Relaxed structures from a DFT study of these cases:
- interstitial B in Ti (P63/mmc)
- a neutral Ti vacancy in Ti (P63/mmc)
- B trapped at a vacancy in Ti (P63/mmc)
- B migration by the interstitial mechanism in Ti (P63/mmc)

They can include metastable forms, forms that only their symmetry keeps from distorting, and reference structures, such as a clean host or a free molecule. Many lattices were held, and may come from another functional. Learned potentials proposed many of the starting structures, and made any amorphous part.

A supercell (1 B and 96 Ti atoms), relaxed in r2SCAN:
97
Lattice="11.7438 0 0 -5.8719 10.1705 0 0 0 13.9178" pbc="T T T"
Ti 2.936 1.75 1.039
Ti -4.446 9.298 1.045
Ti -0.006 1.701 1.144
Ti 5.878 1.703 1.14
Ti -2.938 6.769 1.138
Ti 2.932 6.786 1.145
Ti -1.434 9.302 1.055
Ti 8.806 1.702 1.157
Ti -1.472 4.238 1.158
Ti 7.338 4.239 1.157
Ti 1.468 4.255 1.154
Ti 4.398 4.255 1.156
Ti 0.009 6.779 1.156
Ti 5.856 6.779 1.156
Ti 1.474 9.32 1.155
Ti 4.392 9.32 1.154
B 2.925 0.016 2.321
Ti 7.352 0.858 3.486
Ti 10.266 0.859 3.486
Ti -0.012 3.396 3.487
Ti 2.936 3.395 3.498
Ti 5.883 3.396 3.486
Ti 8.807 3.394 3.495
Ti -1.468 5.921 3.486
Ti 1.474 5.933 3.484
Ti 4.401 5.934 3.482
Ti 7.341 5.923 3.485
Ti 0.015 8.469 3.502
Ti 2.94 8.474 3.483
Ti 5.865 8.473 3.5
Ti 1.422 0.874 3.606
Ti 4.45 0.866 3.592
Ti -2.93 8.433 3.583
Ti -0.038 1.719 5.834
Ti 2.941 1.715 5.824
Ti 5.905 1.715 5.83
Ti 8.806 1.694 5.814
Ti -1.465 4.243 5.815
Ti 1.462 4.233 5.802
Ti 4.406 4.238 5.802
Ti 7.333 4.244 5.813
Ti -2.938 6.745 5.827
Ti -0.005 6.779 5.804
Ti 2.935 6.783 5.792
Ti 5.873 6.78 5.802
Ti -4.417 9.31 5.824
Ti -1.452 9.312 5.825
Ti 1.469 9.333 5.802
Ti 4.406 9.335 5.802
Ti 4.411 0.85 8.138
Ti 7.347 0.847 8.13
Ti 10.271 0.847 8.13
Ti 1.468 0.85 8.136
Ti 0.001 3.399 8.131
Ti 2.938 3.396 8.13
Ti 5.874 3.397 8.127
Ti 8.81 3.393 8.123
Ti -1.462 5.933 8.129
Ti 1.475 5.934 8.116
Ti 4.405 5.935 8.119
Ti 7.339 5.933 8.127
Ti -2.93 8.471 8.137
Ti 0.012 8.475 8.128
Ti 2.94 8.474 8.116
Ti 5.869 8.475 8.127
Ti -0.005 1.7 10.431
Ti 2.934 1.7 10.421
Ti 5.874 1.702 10.43
Ti 8.807 1.703 10.443
Ti -1.473 4.238 10.443
Ti 1.46 4.244 10.431
Ti 4.406 4.244 10.429
Ti 7.336 4.24 10.44
Ti -2.938 6.774 10.431
Ti -0.001 6.778 10.429
Ti 2.934 6.784 10.436
Ti 5.87 6.779 10.43
Ti -4.408 9.323 10.42
Ti -1.464 9.321 10.421
Ti 1.471 9.329 10.431
Ti 4.397 9.33 10.43
Ti 1.452 0.856 12.736
Ti 4.423 0.854 12.734
Ti 2.937 3.432 12.726
Ti 1.464 5.933 12.744
Ti 4.409 5.932 12.744
Ti -2.934 8.456 12.732
Ti 0.033 8.458 12.731
Ti 2.936 8.483 12.745
Ti 5.838 8.456 12.727
Ti 7.342 0.845 12.755
Ti 10.279 0.846 12.757
Ti 0.007 3.392 12.758
Ti 5.864 3.394 12.757
Ti 8.806 3.395 12.767
Ti -1.46 5.936 12.757
Ti 7.333 5.938 12.756

A supercell (95 Ti atoms), relaxed in r2SCAN:
95
Lattice="11.7438 0 0 -5.8719 10.1705 0 0 0 13.9178" pbc="T T T"
Ti 2.943 1.745 1.16
Ti 5.871 1.69 1.16
Ti 8.803 1.754 1.16
Ti -1.52 4.218 1.16
Ti 1.515 4.21 1.159
Ti 4.396 4.234 1.16
Ti 7.342 4.236 1.16
Ti 0.001 6.743 1.16
Ti -2.933 6.785 1.16
Ti 2.928 6.783 1.16
Ti 5.87 6.79 1.16
Ti -4.453 9.297 1.16
Ti -1.498 9.342 1.16
Ti 1.503 9.342 1.161
Ti 4.444 9.29 1.16
Ti 10.282 0.849 3.43
Ti 1.466 0.852 3.433
Ti 0 3.386 3.433
Ti 4.4 0.85 3.478
Ti 7.348 0.851 3.477
Ti 2.936 3.389 3.499
Ti 5.872 3.393 3.476
Ti 8.808 3.39 3.501
Ti -1.469 5.925 3.477
Ti 1.47 5.923 3.477
Ti 4.407 5.931 3.474
Ti 7.336 5.93 3.475
Ti -2.943 8.479 3.477
Ti 0.002 8.474 3.451
Ti 2.945 8.477 3.479
Ti 5.872 8.477 3.5
Ti -0.003 1.697 5.702
Ti 2.922 1.684 5.797
Ti 5.87 1.702 5.796
Ti 8.818 1.683 5.796
Ti -1.453 4.235 5.797
Ti 1.448 4.234 5.797
Ti 4.402 4.24 5.798
Ti 7.336 4.24 5.798
Ti -2.943 6.779 5.795
Ti -0.003 6.794 5.792
Ti 2.937 6.779 5.796
Ti 5.868 6.782 5.798
Ti -4.401 9.341 5.797
Ti -1.458 9.317 5.792
Ti 1.454 9.318 5.792
Ti 4.397 9.342 5.797
Ti 4.4 0.842 8.119
Ti 7.344 0.842 8.119
Ti 1.445 0.862 8.119
Ti 10.298 0.863 8.119
Ti -0.001 3.366 8.119
Ti 2.942 3.394 8.119
Ti 5.871 3.391 8.119
Ti 8.799 3.396 8.119
Ti -1.462 5.933 8.119
Ti 1.461 5.933 8.119
Ti 4.403 5.934 8.119
Ti 7.339 5.934 8.119
Ti -2.933 8.482 8.119
Ti 0 8.476 8.119
Ti 2.933 8.482 8.119
Ti 5.872 8.47 8.119
Ti 2.922 1.684 10.441
Ti 5.871 1.702 10.442
Ti 8.819 1.683 10.441
Ti -1.453 4.235 10.441
Ti 1.448 4.234 10.441
Ti 4.402 4.24 10.439
Ti 7.336 4.24 10.439
Ti -2.943 6.779 10.442
Ti -0.003 6.794 10.445
Ti 2.938 6.779 10.441
Ti 5.868 6.781 10.44
Ti -4.4 9.341 10.441
Ti -1.458 9.317 10.446
Ti 1.454 9.317 10.446
Ti 4.397 9.342 10.44
Ti -0.003 1.696 10.537
Ti 2.936 3.389 12.738
Ti 8.808 3.39 12.736
Ti 5.872 8.476 12.738
Ti 1.465 0.85 12.805
Ti 10.28 0.848 12.807
Ti 4.399 0.851 12.759
Ti 7.347 0.851 12.761
Ti -0.002 3.385 12.805
Ti 5.872 3.393 12.762
Ti -1.468 5.925 12.76
Ti 1.47 5.922 12.761
Ti 4.407 5.93 12.763
Ti 7.337 5.93 12.762
Ti -2.942 8.479 12.761
Ti 0.002 8.474 12.788
Ti 2.944 8.475 12.759

A supercell (1 B and 95 Ti atoms), relaxed in r2SCAN:
96
Lattice="11.7438 0 0 -5.8719 10.1705 0 0 0 13.9178" pbc="T T T"
B -0.029 1.717 1.159
Ti 2.866 1.742 1.159
Ti 5.869 1.706 1.159
Ti 8.886 1.747 1.158
Ti -1.47 4.139 1.16
Ti 1.447 4.12 1.159
Ti 4.388 4.246 1.159
Ti 7.329 4.246 1.159
Ti -2.947 6.778 1.159
Ti -0.005 6.755 1.159
Ti 2.94 6.776 1.16
Ti 5.857 6.794 1.159
Ti -1.488 9.336 1.159
Ti 1.488 9.341 1.159
Ti -4.479 9.364 1.159
Ti 4.496 9.401 1.159
Ti 1.356 0.915 3.332
Ti 10.374 0.917 3.349
Ti -0.005 3.278 3.355
Ti 4.38 0.84 3.459
Ti 7.363 0.845 3.457
Ti 2.968 3.415 3.501
Ti 5.863 3.404 3.479
Ti 8.759 3.42 3.502
Ti -1.454 5.916 3.456
Ti 1.45 5.912 3.452
Ti 4.412 5.931 3.486
Ti 7.325 5.937 3.48
Ti 5.87 8.441 3.501
Ti -2.939 8.502 3.459
Ti 0.004 8.475 3.455
Ti 2.947 8.505 3.45
Ti 0.001 1.698 5.752
Ti 2.919 1.681 5.771
Ti 5.869 1.702 5.777
Ti 8.817 1.685 5.775
Ti -1.453 4.238 5.775
Ti 1.445 4.242 5.777
Ti 4.398 4.243 5.814
Ti 7.329 4.247 5.811
Ti -2.941 6.783 5.777
Ti -0.003 6.787 5.797
Ti 2.928 6.789 5.777
Ti 5.867 6.789 5.814
Ti -4.397 9.35 5.771
Ti -1.461 9.321 5.802
Ti 1.46 9.324 5.799
Ti 4.391 9.348 5.774
Ti 1.48 0.844 8.118
Ti 10.264 0.848 8.118
Ti 4.407 0.862 8.117
Ti 7.337 0.86 8.118
Ti -0.004 3.405 8.118
Ti 2.91 3.376 8.118
Ti 5.87 3.384 8.118
Ti 8.825 3.382 8.117
Ti -1.478 5.933 8.118
Ti 1.478 5.932 8.119
Ti 4.392 5.94 8.118
Ti 7.345 5.94 8.118
Ti -2.946 8.472 8.118
Ti 0.004 8.474 8.118
Ti 2.947 8.472 8.119
Ti 5.873 8.51 8.118
Ti 4.398 4.242 10.422
Ti 7.329 4.246 10.425
Ti -0.003 6.786 10.44
Ti 5.867 6.788 10.422
Ti -1.46 9.32 10.434
Ti 1.462 9.323 10.438
Ti 0.001 1.697 10.485
Ti 2.921 1.679 10.463
Ti 5.87 1.701 10.459
Ti 8.817 1.685 10.46
Ti -1.454 4.237 10.46
Ti 1.444 4.24 10.46
Ti -2.941 6.783 10.458
Ti 2.929 6.787 10.461
Ti -4.396 9.35 10.465
Ti 4.391 9.348 10.462
Ti 2.968 3.413 12.735
Ti 8.759 3.42 12.734
Ti 5.87 8.44 12.735
Ti 4.38 0.839 12.776
Ti 7.363 0.844 12.778
Ti 5.863 3.403 12.756
Ti -1.454 5.916 12.78
Ti 1.45 5.911 12.786
Ti 4.413 5.93 12.751
Ti 7.325 5.937 12.756
Ti -2.939 8.501 12.777
Ti 0.004 8.474 12.781
Ti 2.947 8.504 12.787
Ti 1.356 0.915 12.904
Ti 10.373 0.916 12.886
Ti -0.008 3.278 12.882
